Relaxed surfaces of AuTa3 (P4/nmm)

Miller indices refer to the conventional cell with roughly a = 3.3 Å, c = 13.4 Å. A slab's termination, or an adsorbate's site, needn't be the most stable one. Unless it was free, the lattice is the bulk crystal's, which may come from another functional.

A (001) slab (2 Au and 6 Ta atoms), relaxed in r2SCAN:
8
Lattice="3.3432 0 0 0 3.3432 0 0 0 26.01" pbc="T T F"
Au 2.507 2.507 7.447
Ta 0.836 0.836 9.016
Ta 2.507 2.507 10.552
Ta 0.836 0.836 12.151
Ta 2.507 2.507 13.859
Ta 0.836 0.836 15.458
Ta 2.507 2.507 16.994
Au 0.836 0.836 18.563
